Relaxed structures from a DFT study of a regular Si-Si bond near the interface of SiO2 on Si0.5Ge0.5(001) strained to Si

They can include metastable forms and reference structures, such as a clean host or a free molecule. Learned potentials proposed many of the starting structures, and made any amorphous part.

A periodic cell (Ge44H6O69Si89, charge -1, net moment 1 μB), relaxed in r2SCAN:
208
Lattice="10.8886 0 0 0 10.8886 0 0.5626 0.159 30.5215" pbc="T T T"
O 2.869 8.158 0.127
O 8.385 2.666 0.249
Si 4.401 4.144 0.646
Si 1.698 7.087 0.598
Si 3.938 9.317 0.636
Si 1.328 1.241 0.722
Si 7.29 1.544 0.774
Si 7.505 7.352 0.772
Si 9.139 9.103 0.754
Si 9.449 3.78 0.854
Si 2.801 5.393 1.874
Si 8.315 5.492 2
Ge 0.141 8.234 1.968
Ge 5.623 8.231 1.951
Si 2.816 10.873 2.01
Ge 5.726 2.799 2.059
Si 8.282 10.817 2.122
Ge 0.108 2.629 2.186
Ge 4.206 6.764 3.314
Ge 4.221 1.386 3.368
Si 1.54 4.079 3.4
Ge 9.715 6.791 3.434
Si 1.495 9.55 3.437
Si 7.03 4.159 3.48
Si 6.885 9.551 3.49
Ge 9.618 1.262 3.57
Si 2.879 8.175 4.745
Si 2.892 2.766 4.791
Ge 5.563 5.43 4.837
Si 8.309 8.194 4.792
Si 8.324 2.768 4.86
Ge 0.174 5.389 4.855
Ge 0.15 10.803 4.935
Ge 5.536 10.891 4.877
Ge 1.558 1.38 6.23
Si 4.197 4.08 6.24
Ge 1.577 6.811 6.218
Ge 6.986 6.823 6.228
Si 4.156 9.504 6.224
Ge 6.972 1.391 6.253
Si 9.667 4.061 6.266
Si 9.612 9.479 6.276
Si 2.873 5.413 7.641
Si 8.303 5.399 7.619
Ge 0.153 8.168 7.639
Ge 5.582 8.212 7.633
Si 2.843 10.844 7.627
Si 8.291 10.856 7.641
Ge 0.164 2.742 7.667
Ge 5.589 2.773 7.656
Ge 4.183 1.353 9.015
Ge 9.649 6.764 9.03
Si 1.518 9.522 9.047
Ge 9.634 1.345 9.064
Si 1.556 4.077 9.056
Si 6.993 4.09 9.059
Ge 4.205 6.804 9.059
Si 6.956 9.544 9.054
Si 2.893 2.743 10.445
Si 2.859 8.208 10.448
Si 8.305 8.169 10.391
Ge 5.557 10.883 10.443
Si 8.31 2.754 10.468
Ge 5.609 5.41 10.467
Ge 11.039 5.377 10.451
Ge 11.027 10.834 10.473
Ge 1.57 1.349 11.849
Ge 1.551 6.773 11.842
Si 9.601 9.474 11.818
Ge 6.924 1.396 11.872
Si 4.228 4.065 11.865
Si 9.667 4.062 11.88
Ge 7.015 6.809 11.864
Si 4.171 9.568 11.851
Si 2.917 5.403 13.248
Ge 10.967 8.113 13.205
Ge 5.592 8.245 13.192
Si 8.226 10.796 13.171
Ge 11.078 2.726 13.255
Si 8.345 5.408 13.281
Si 2.87 10.88 13.318
Ge 5.569 2.79 13.37
Ge 9.612 1.243 14.496
Si 1.6 4.07 14.649
Ge 4.273 6.847 14.618
Si 1.466 9.438 14.553
Si 7.027 4.144 14.741
Si 6.92 9.535 14.671
Ge 4.175 1.392 14.82
Ge 9.647 6.774 14.755
Si 10.938 10.712 15.855
Si 8.382 2.653 15.96
Si 2.81 8.165 15.964
Ge 11.137 5.382 16.086
Ge 5.822 5.706 16.114
Si 8.272 8.232 16.076
Si 3.03 2.993 16.214
Ge 5.624 10.885 16.176
O 1.085 0.872 16.577
Si 10.088 3.603 17.238
Si 7.326 1.16 17.417
Si 4.24 4.598 17.352
Si 1.841 6.574 17.388
Si 3.986 9.596 17.358
Si 9.444 9.747 17.363
Si 0.812 1.997 17.709
O 2.307 2.646 17.708
Ge 6.953 7.176 17.77
O 3.078 5.63 17.917
O 8.421 10.923 17.922
H 3.075 10.542 18.063
O 5.026 3.968 18.638
H 9.664 3.988 18.597
O 6.824 2.002 18.73
O 1.125 7.201 18.715
O 10.006 8.957 18.697
Si 5.352 8.547 18.886
O 11.234 1.205 19.047
Si 6.338 3.4 19.381
O 7.561 4.473 19.43
Si 10.652 7.663 19.439
O 9.611 6.408 19.474
Si 8.024 6.029 19.648
O 5.953 9.841 19.736
O 4.776 7.524 20.05
Si 10.942 1.235 20.628
O 5.871 3.108 20.889
O 11.063 8.13 20.937
O 9.352 1.178 20.995
O 0.688 2.602 21.181
O 7.76 6.332 21.242
Si 5.657 10.407 21.227
O 4.665 0.79 21.292
O 0.719 10.774 21.253
O 3.279 2.975 21.517
Si 4.737 2.346 21.74
Si 4.584 7.671 21.654
O 1.608 4.97 21.91
Si 10.949 9.433 21.886
O 7.055 10.898 21.851
O 3.058 7.273 22.012
Si 8.613 0.253 22.114
Si 1.802 3.35 22.07
O 4.951 9.202 22.063
O 9.368 9.709 22.137
O 5.541 6.678 22.489
Si 7.04 6.114 22.682
Si 2.348 6.074 22.832
O 7.013 4.553 23.141
O 5.229 2.53 23.276
O 0.798 9.158 23.289
O 8.762 0.963 23.551
O 1.545 2.829 23.576
O 3.491 5.244 23.624
O 1.356 6.689 23.943
O 7.737 6.964 23.875
Si 6.229 3.503 24.105
H 2 3.242 24.318
Si 0.684 8.061 24.466
O 10.04 7.746 24.782
Si 8.118 1.209 25.005
O 7.233 2.564 24.952
O 5.365 4.368 25.169
Si 3.943 5.121 25.161
Si 8.601 7.216 25.22
O 7.214 10.804 25.426
O 2.772 4.208 25.823
O 4.063 6.579 25.831
O 1.391 8.619 25.788
O 9.351 1.441 26.023
O 8.739 5.812 26.03
O 7.968 8.365 26.181
O 5.453 8.839 26.21
Si 6.899 9.56 26.429
H 2.845 10.604 26.371
O 0.79 2.684 26.668
Si 4.567 7.669 26.922
Si 2.164 9.44 26.948
Si 2.064 3.565 27.129
Si 10.185 2.234 27.152
O 9.387 3.612 27.491
Si 8.998 5.191 27.507
O 3.273 8.405 27.563
O 3.157 2.62 27.846
O 5.316 4.168 27.923
O 6.935 10.18 27.929
O 5.443 6.847 28.017
O 1.653 4.777 28.1
O 1.106 9.954 28.059
O 10.218 6.036 28.188
O 5.416 1.462 28.252
O 7.632 5.357 28.347
O 10.373 1.185 28.376
Si 4.606 2.832 28.531
Si 6.046 5.459 28.61
Si 6.182 0.239 29.01
Si 0.607 5.538 29.07
Si 11.038 10.765 29.087
O 9.926 9.75 29.691
O 1.424 6.733 29.784
O 5.113 10.221 29.821
H 7.76 7.282 29.863
O 7.268 0.926 29.978
O 4.458 3.134 30.113
O 10.921 4.474 30.126
H 2.46 2.302 30.243
O 5.763 5.394 30.208
O 0.978 0.338 30.386

A periodic cell (Ge44H6O69Si89, charge +2), relaxed in HSE06:
208
Lattice="10.8886 0 0 0 10.8886 0 0.5626 0.159 30.5215" pbc="T T T"
O 2.873 8.151 0.148
O 8.374 2.666 0.277
Si 4.413 4.16 0.631
Si 1.7 7.081 0.593
Si 3.946 9.312 0.619
Si 1.319 1.228 0.708
Si 9.145 9.101 0.75
Si 7.285 1.535 0.772
Si 7.511 7.34 0.774
Si 9.439 3.779 0.859
Si 2.809 5.397 1.872
Ge 5.624 8.219 1.942
Si 8.303 5.487 2.015
Ge 0.141 8.225 1.968
Si 2.804 10.856 1.999
Ge 5.717 2.792 2.051
Si 8.28 10.812 2.123
Ge 0.11 2.624 2.178
Ge 4.208 1.377 3.348
Ge 4.205 6.76 3.31
Si 1.537 4.078 3.388
Ge 9.71 6.786 3.429
Si 1.491 9.541 3.436
Si 7.012 4.149 3.483
Si 6.877 9.543 3.481
Ge 9.621 1.258 3.561
Si 2.873 8.164 4.744
Si 2.88 2.752 4.777
Ge 0.166 5.382 4.841
Ge 5.541 5.42 4.836
Si 8.299 8.182 4.788
Si 8.317 2.754 4.856
Ge 0.14 10.797 4.932
Ge 5.519 10.885 4.858
Ge 1.546 1.376 6.223
Ge 6.952 1.375 6.235
Si 4.171 4.064 6.232
Ge 1.558 6.8 6.206
Ge 6.965 6.812 6.214
Si 4.148 9.5 6.214
Si 9.656 4.062 6.253
Si 9.598 9.473 6.266
Ge 5.564 2.748 7.639
Si 2.843 5.397 7.634
Si 8.285 5.396 7.61
Ge 5.569 8.201 7.625
Ge 11.021 8.15 7.625
Si 2.829 10.835 7.621
Si 8.271 10.845 7.634
Ge 0.152 2.739 7.658
Ge 4.178 1.327 9.014
Ge 9.619 1.339 9.038
Si 6.956 4.077 9.029
Ge 4.184 6.784 9.031
Ge 9.622 6.764 9.024
Si 1.495 9.505 9.026
Si 1.52 4.078 9.068
Si 6.943 9.525 9.053
Si 2.878 2.726 10.424
Si 8.267 2.733 10.429
Ge 5.587 5.406 10.444
Si 2.829 8.171 10.419
Si 8.284 8.158 10.411
Ge 10.994 10.815 10.441
Ge 10.987 5.39 10.462
Ge 5.545 10.849 10.457
Ge 1.541 1.325 11.803
Si 4.207 4.057 11.835
Si 9.559 4.077 11.846
Si 4.163 9.482 11.831
Si 9.582 9.485 11.826
Ge 6.928 1.366 11.864
Ge 1.494 6.8 11.851
Ge 6.97 6.794 11.867
Ge 10.978 2.701 13.134
Si 2.878 5.397 13.198
Ge 5.556 8.178 13.247
Si 2.841 10.808 13.233
Si 8.218 10.785 13.214
Ge 5.586 2.79 13.319
Si 8.264 5.403 13.317
Ge 10.942 8.166 13.256
Ge 9.616 1.276 14.523
Si 1.459 4.077 14.501
Ge 4.192 6.764 14.646
Si 1.483 9.475 14.627
Ge 4.272 1.243 14.661
Ge 9.588 6.796 14.741
Si 6.906 9.499 14.687
Si 6.972 4.094 14.797
Si 2.529 2.405 15.73
Si 11.03 10.873 15.91
Si 8.405 2.663 16.02
Ge 11.109 5.413 16.03
Si 2.803 8.134 16.008
Si 8.23 8.209 16.128
Ge 5.532 5.451 16.195
Ge 5.617 10.839 16.203
O 1.284 1.321 16.48
Si 10.071 3.74 17.314
Si 7.289 1.184 17.428
O 2.637 2.989 17.421
Si 1.739 6.589 17.41
Si 3.947 9.594 17.389
Si 9.443 9.811 17.418
Si 3.867 4.364 17.659
Si 0.965 2.329 17.828
Ge 6.789 7.094 17.775
O 8.407 10.975 17.924
H 2.988 10.57 17.983
O 2.832 5.529 18.059
O 6.717 2.019 18.697
H 9.673 4.12 18.678
O 0.984 7.237 18.675
O 9.976 9.043 18.746
O 4.815 3.838 18.831
Si 5.277 8.554 18.944
O 0.694 1.361 19.062
O 7.432 4.481 19.36
O 9.482 6.485 19.434
Si 6.258 3.366 19.456
Si 10.558 7.706 19.475
Si 7.922 6.025 19.671
O 5.917 9.851 19.72
O 4.725 7.538 20.098
Si 11.094 1.262 20.655
O 9.489 1.204 20.918
O 11.029 8.138 20.947
O 5.93 3.054 20.975
O 0.781 2.628 21.238
Si 5.713 10.417 21.238
O 0.817 10.752 21.186
O 4.694 0.774 21.35
O 7.726 6.26 21.259
O 3.338 2.981 21.561
Si 4.607 7.688 21.723
O 7.152 10.944 21.698
Si 4.771 2.317 21.835
O 1.674 4.995 21.938
Si 11.002 9.456 21.895
Si 8.684 0.33 22.062
Si 1.88 3.387 22.15
O 3.082 7.324 22.089
O 5.067 9.201 22.093
O 9.443 9.798 22.141
O 5.555 6.664 22.509
Si 7.043 6.088 22.734
Si 2.376 6.106 22.892
O 7.004 4.538 23.193
O 0.854 9.171 23.279
O 5.252 2.5 23.358
O 8.736 1.067 23.482
O 1.611 2.851 23.634
O 3.511 5.265 23.669
O 7.772 6.961 23.873
O 1.354 6.707 23.971
Si 6.239 3.495 24.182
H 2.012 3.268 24.403
Si 0.701 8.094 24.481
O 10.049 7.803 24.759
Si 8.15 1.221 24.985
O 7.252 2.566 25.013
O 5.364 4.364 25.219
Si 3.951 5.133 25.212
Si 8.632 7.234 25.224
O 7.275 10.792 25.384
O 1.405 8.659 25.792
O 2.769 4.226 25.852
O 4.083 6.593 25.859
O 9.408 1.438 25.967
O 8.788 5.829 26.02
O 7.984 8.368 26.181
O 5.479 8.848 26.207
Si 6.924 9.572 26.411
H 2.845 10.647 26.393
O 0.808 2.68 26.68
Si 4.589 7.693 26.936
Si 2.18 9.469 26.958
Si 10.197 2.229 27.13
Si 2.071 3.561 27.151
O 9.392 3.603 27.464
Si 9.012 5.184 27.491
O 3.296 8.438 27.563
O 3.17 2.621 27.856
O 5.321 4.181 27.941
O 6.944 10.214 27.902
O 5.454 6.864 28.036
O 1.657 4.755 28.139
O 1.115 9.952 28.077
O 10.225 6.019 28.195
O 5.426 1.48 28.282
O 7.641 5.363 28.32
O 10.357 1.17 28.351
Si 4.612 2.846 28.54
Si 6.062 5.472 28.606
Si 6.191 0.242 29.001
Si 0.606 5.53 29.078
Si 11.027 10.764 29.074
O 9.924 9.745 29.699
O 1.423 6.723 29.799
O 5.133 10.212 29.821
H 7.784 7.254 29.867
O 7.273 0.902 29.994
O 4.442 3.158 30.121
O 10.912 4.492 30.157
O 5.795 5.398 30.212
H 2.494 2.28 30.252
O 0.943 0.35 30.388

A periodic cell (Ge44H6O69Si89), relaxed in HSE06:
208
Lattice="10.8886 0 0 0 10.8886 0 0.5626 0.159 30.5215" pbc="T T T"
O 2.891 8.172 0.142
O 8.397 2.69 0.265
Si 4.428 4.162 0.628
Si 1.717 7.099 0.583
Si 3.956 9.331 0.644
Si 1.351 1.234 0.697
Si 7.31 1.555 0.761
Si 7.539 7.364 0.781
Si 9.175 9.117 0.763
Si 9.46 3.804 0.854
Si 2.836 5.42 1.859
Ge 5.655 8.249 1.948
Ge 5.753 2.817 2.044
Si 8.341 5.515 2.018
Ge 0.177 8.25 1.971
Si 2.834 10.887 2.014
Si 8.316 10.843 2.116
Ge 0.147 2.65 2.158
Ge 4.237 6.787 3.303
Ge 4.252 1.411 3.351
Si 1.577 4.108 3.379
Ge 9.752 6.815 3.432
Si 1.524 9.571 3.442
Si 7.05 4.177 3.476
Si 6.919 9.579 3.479
Ge 9.662 1.291 3.552
Si 2.923 8.205 4.742
Si 2.942 2.808 4.773
Si 8.369 2.796 4.848
Ge 0.225 5.425 4.839
Ge 5.593 5.464 4.824
Si 8.353 8.229 4.785
Ge 5.577 0.045 4.859
Ge 0.19 10.846 4.931
Ge 1.611 1.433 6.202
Ge 7.014 1.424 6.237
Si 4.243 4.12 6.238
Si 9.718 4.104 6.242
Ge 1.617 6.846 6.209
Ge 7.019 6.856 6.2
Si 4.206 9.548 6.206
Si 9.656 9.52 6.267
Ge 0.234 2.798 7.643
Ge 5.651 2.814 7.647
Si 2.926 5.468 7.638
Si 8.358 5.454 7.591
Ge 0.205 8.212 7.631
Ge 5.639 8.256 7.61
Si 2.906 10.912 7.602
Si 8.346 10.906 7.636
Ge 4.253 1.398 9.008
Ge 9.719 1.397 9.026
Si 7.066 4.139 9.036
Ge 9.691 6.814 9.012
Ge 4.257 6.874 9.041
Si 1.571 9.602 9.008
Si 7.013 9.579 9.037
Si 1.609 4.135 9.052
Si 2.953 2.788 10.428
Si 8.429 2.816 10.432
Ge 0.202 5.46 10.434
Ge 5.671 5.473 10.418
Si 8.368 8.224 10.395
Si 2.924 8.32 10.412
Ge 5.634 10.923 10.435
Ge 0.197 10.894 10.457
Ge 1.629 1.395 11.84
Ge 7.078 1.413 11.794
Si 4.296 4.134 11.808
Ge 1.558 6.942 11.776
Ge 7.055 6.858 11.836
Si 9.672 9.542 11.822
Si 9.767 4.12 11.881
Si 4.231 9.643 11.868
Si 2.951 5.567 13.08
Ge 5.724 2.812 13.202
Si 8.411 5.474 13.235
Ge 5.647 8.289 13.185
Si 8.345 10.865 13.208
Si 2.922 0.07 13.349
Ge 0.304 2.787 13.277
Ge 11.039 8.25 13.269
Si 1.751 4.25 14.536
Ge 9.754 1.303 14.567
Si 7.112 4.138 14.625
Ge 4.268 6.89 14.553
Si 6.979 9.573 14.647
Ge 4.343 1.511 14.705
Ge 9.661 6.851 14.723
Si 1.547 9.543 14.696
Si 3.634 3.532 15.786
Si 8.424 2.699 15.949
Ge 5.504 5.33 15.923
Ge 11.16 5.414 15.976
Si 2.856 8.123 16.036
Si 8.196 8.187 16.105
Ge 5.634 10.913 16.111
Si 11.077 10.876 16.056
O 1.187 1.081 16.823
Si 10.107 3.703 17.216
Si 7.28 1.21 17.358
Si 1.732 6.545 17.43
Si 4.014 9.645 17.353
Si 9.391 9.786 17.402
Ge 6.699 6.975 17.669
O 8.354 10.972 17.878
Si 0.798 2.166 17.979
Si 3.265 3.896 17.999
H 3.068 10.605 17.982
O 2.743 5.446 18.112
H 9.591 4.256 18.479
O 6.636 2.013 18.623
O 2.138 2.872 18.606
O 0.919 7.254 18.643
O 4.702 3.84 18.759
O 9.849 9.002 18.766
Si 5.278 8.506 18.901
O 10.95 1.277 19.117
Si 6.111 3.334 19.386
O 7.309 4.433 19.386
O 9.404 6.427 19.401
Si 10.468 7.659 19.434
Si 7.836 5.972 19.607
O 5.951 9.716 19.811
O 4.62 7.486 20.015
Si 10.77 1.174 20.708
O 5.761 2.972 20.904
O 10.909 8.043 20.941
O 9.19 1.091 21.082
O 7.649 6.25 21.213
O 0.575 10.681 21.211
O 4.594 0.671 21.327
O 0.558 2.479 21.34
Si 5.582 10.286 21.291
O 3.179 2.831 21.607
Si 4.457 7.576 21.629
Si 4.649 2.22 21.794
Si 10.844 9.348 21.89
O 1.519 4.839 21.977
O 2.941 7.15 21.976
O 6.948 10.759 21.988
O 4.817 9.092 22.08
Si 8.505 0.147 22.211
Si 1.71 3.224 22.173
O 9.279 9.619 22.213
O 5.441 6.588 22.433
Si 6.941 6.04 22.658
Si 2.256 5.98 22.852
O 6.92 4.483 23.117
O 5.183 2.428 23.31
O 0.763 9.082 23.255
O 8.712 0.88 23.622
O 3.429 5.196 23.639
O 1.494 2.741 23.694
O 7.631 6.888 23.858
O 1.282 6.622 23.96
Si 6.169 3.438 24.108
H 1.956 3.182 24.41
Si 0.607 8.005 24.444
O 9.947 7.719 24.696
O 7.199 2.543 24.965
Si 8.077 1.191 25.06
O 5.307 4.307 25.165
Si 3.905 5.089 25.164
Si 8.527 7.181 25.176
O 7.163 10.806 25.497
O 4.063 6.551 25.814
O 1.272 8.566 25.787
O 2.734 4.202 25.851
O 8.724 5.799 26.012
O 9.315 1.45 26.063
O 7.904 8.332 26.142
O 5.404 8.837 26.242
H 2.784 10.534 26.276
Si 6.86 9.532 26.452
O 0.778 2.676 26.724
Si 4.522 7.646 26.914
Si 2.098 9.397 26.899
Si 10.163 2.24 27.18
Si 2.057 3.555 27.163
O 9.375 3.624 27.511
Si 8.998 5.204 27.492
O 3.202 8.362 27.522
O 3.174 2.624 27.861
O 5.353 4.158 27.927
O 5.395 6.835 28.019
O 1.085 9.963 28.028
O 6.923 10.132 27.963
O 1.664 4.766 28.14
O 10.232 6.043 28.16
O 5.437 1.464 28.264
O 7.637 5.409 28.335
O 10.35 1.187 28.402
Si 4.627 2.834 28.531
Si 6.052 5.469 28.596
Si 6.196 0.237 29.015
Si 0.608 5.56 29.061
Si 11.042 10.767 29.075
O 9.947 9.747 29.705
O 1.429 6.75 29.784
O 5.119 10.253 29.849
H 7.813 7.28 29.873
O 7.29 0.922 29.98
O 4.473 3.152 30.112
O 10.905 4.528 30.136
H 2.515 2.279 30.229
O 5.79 5.407 30.198
O 1.004 0.332 30.366

A periodic cell (Ge44H6O69Si89, charge -1, net moment 1 μB), relaxed in HSE06:
208
Lattice="10.8886 0 0 0 10.8886 0 0.5626 0.159 30.5215" pbc="T T T"
O 2.894 8.158 0.144
O 8.399 2.677 0.263
Si 4.426 4.155 0.636
Si 1.721 7.087 0.593
Si 3.958 9.317 0.65
Si 1.353 1.219 0.708
Si 7.311 1.545 0.766
Si 7.54 7.351 0.782
Si 9.175 9.106 0.763
Si 9.466 3.788 0.856
Si 2.836 5.407 1.869
Ge 5.751 2.802 2.047
Si 8.343 5.499 2.017
Ge 0.175 8.236 1.974
Ge 5.656 8.232 1.952
Si 2.835 10.869 2.021
Si 8.314 10.829 2.118
Ge 0.146 2.634 2.164
Ge 4.238 6.771 3.311
Ge 4.253 1.392 3.355
Si 1.574 4.091 3.385
Ge 9.751 6.798 3.434
Si 1.523 9.553 3.448
Si 7.052 4.16 3.477
Si 6.918 9.563 3.483
Ge 9.661 1.273 3.558
Si 2.919 8.185 4.75
Si 2.937 2.785 4.773
Ge 0.22 5.407 4.845
Ge 5.593 5.44 4.827
Si 8.349 8.208 4.789
Si 8.366 2.776 4.853
Ge 0.188 10.825 4.936
Ge 5.575 10.913 4.866
Ge 1.609 1.411 6.208
Ge 7.011 1.405 6.244
Si 4.237 4.093 6.236
Si 9.713 4.082 6.248
Ge 1.613 6.825 6.216
Ge 7.016 6.833 6.203
Si 4.204 9.525 6.213
Si 9.653 9.497 6.271
Ge 0.228 2.773 7.649
Si 2.922 5.438 7.638
Si 8.35 5.43 7.597
Ge 0.198 8.189 7.638
Ge 5.633 8.225 7.615
Si 2.901 10.888 7.608
Si 8.341 10.882 7.639
Ge 5.639 2.789 7.653
Ge 4.248 1.369 9.019
Ge 9.711 1.373 9.032
Si 7.049 4.118 9.039
Ge 4.25 6.838 9.044
Ge 9.686 6.787 9.019
Si 7.008 9.549 9.037
Si 1.566 9.577 9.014
Si 1.604 4.11 9.057
Si 2.949 2.765 10.435
Si 8.408 2.789 10.427
Ge 0.196 5.433 10.441
Ge 5.659 5.445 10.435
Si 8.361 8.197 10.401
Si 2.915 8.282 10.41
Ge 5.627 10.881 10.437
Ge 0.193 10.871 10.462
Ge 1.625 1.37 11.846
Ge 7.063 1.382 11.79
Si 4.286 4.103 11.831
Ge 7.046 6.838 11.848
Ge 1.56 6.907 11.789
Si 9.67 9.514 11.824
Si 9.741 4.097 11.874
Si 4.226 9.592 11.866
Si 2.946 5.535 13.11
Ge 5.709 2.77 13.213
Si 8.39 5.444 13.244
Ge 5.63 8.248 13.214
Si 8.336 10.838 13.198
Ge 0.274 2.765 13.26
Ge 11.037 8.221 13.272
Si 2.922 10.908 13.334
Si 1.707 4.21 14.53
Ge 9.745 1.276 14.555
Si 7.06 4.128 14.626
Ge 4.292 6.813 14.594
Ge 4.312 1.458 14.697
Ge 9.641 6.839 14.726
Si 1.552 9.515 14.697
Si 6.975 9.562 14.651
Si 3.612 3.496 15.714
Si 8.415 2.691 15.912
Ge 5.478 5.253 16.027
Ge 11.148 5.41 15.97
Si 2.88 8.105 16.032
Si 11.091 10.872 16.047
Si 8.226 8.222 16.112
Ge 5.636 10.904 16.117
O 1.191 1.083 16.812
Si 10.086 3.696 17.196
Si 7.295 1.219 17.351
Si 1.746 6.534 17.414
Si 4.03 9.624 17.364
Si 9.416 9.802 17.389
Ge 6.759 7.061 17.697
O 8.375 0.095 17.877
Si 3.273 3.872 17.942
Si 0.795 2.176 17.955
H 3.077 10.589 17.979
O 2.752 5.423 18.078
H 9.547 4.232 18.459
O 6.688 2.05 18.619
O 2.132 2.875 18.585
O 0.954 7.243 18.646
O 9.888 9.006 18.748
O 4.683 3.793 18.758
Si 5.357 8.557 18.914
O 10.949 1.296 19.109
Si 6.12 3.363 19.37
O 7.282 4.499 19.398
O 9.452 6.42 19.43
Si 10.5 7.663 19.423
Si 7.855 6.034 19.612
O 5.945 9.808 19.838
O 4.698 7.531 20.038
Si 10.776 1.212 20.697
O 5.783 2.987 20.898
O 10.94 8.076 20.93
O 9.2 1.137 21.096
O 7.696 6.278 21.238
O 0.579 10.723 21.216
O 0.569 2.52 21.323
Si 5.583 10.337 21.322
O 4.575 0.705 21.381
O 3.192 2.889 21.6
Si 4.508 7.611 21.641
Si 4.658 2.266 21.791
Si 10.847 9.38 21.871
O 1.529 4.885 21.972
O 2.987 7.18 21.979
O 6.948 10.823 22.022
O 4.852 9.124 22.117
Si 8.514 0.181 22.21
Si 1.718 3.267 22.154
O 9.277 9.645 22.186
O 5.476 6.617 22.465
Si 6.978 6.068 22.667
Si 2.284 6.016 22.842
O 6.954 4.511 23.139
O 5.182 2.483 23.312
O 0.75 9.12 23.25
O 8.743 0.884 23.639
O 3.441 5.216 23.641
O 1.497 2.779 23.675
O 7.667 6.912 23.875
O 1.311 6.664 23.952
Si 6.185 3.467 24.112
H 1.973 3.211 24.387
Si 0.63 8.042 24.438
O 9.983 7.738 24.74
O 7.203 2.549 24.964
Si 8.082 1.198 25.061
O 5.326 4.336 25.176
Si 3.914 5.101 25.163
Si 8.555 7.198 25.193
O 7.166 10.813 25.5
O 2.748 4.201 25.847
O 4.054 6.559 25.828
O 1.319 8.613 25.766
O 8.741 5.812 26.028
O 9.309 1.454 26.081
O 7.925 8.345 26.161
O 5.418 8.832 26.243
H 2.818 10.572 26.321
Si 6.869 9.538 26.454
O 0.78 2.676 26.717
Si 4.529 7.651 26.921
Si 2.122 9.422 26.907
Si 10.168 2.242 27.187
Si 2.06 3.556 27.154
O 9.387 3.629 27.52
Si 9.002 5.208 27.504
O 3.218 8.379 27.533
O 3.17 2.625 27.862
O 5.35 4.154 27.932
O 5.399 6.833 28.026
O 1.087 9.964 28.03
O 6.922 10.137 27.966
O 1.658 4.769 28.126
O 10.229 6.046 28.186
O 5.428 1.459 28.272
O 7.635 5.401 28.338
O 10.362 1.19 28.409
Si 4.621 2.832 28.536
Si 6.05 5.465 28.602
Si 6.191 0.234 29.021
Si 0.612 5.55 29.07
Si 11.044 10.762 29.081
O 9.947 9.742 29.703
O 1.438 6.735 29.791
H 7.812 7.273 29.873
O 5.119 10.243 29.853
O 7.288 0.92 29.98
O 4.464 3.151 30.115
O 10.919 4.504 30.136
H 2.518 2.258 30.234
O 5.788 5.399 30.203
O 1.005 0.318 30.374
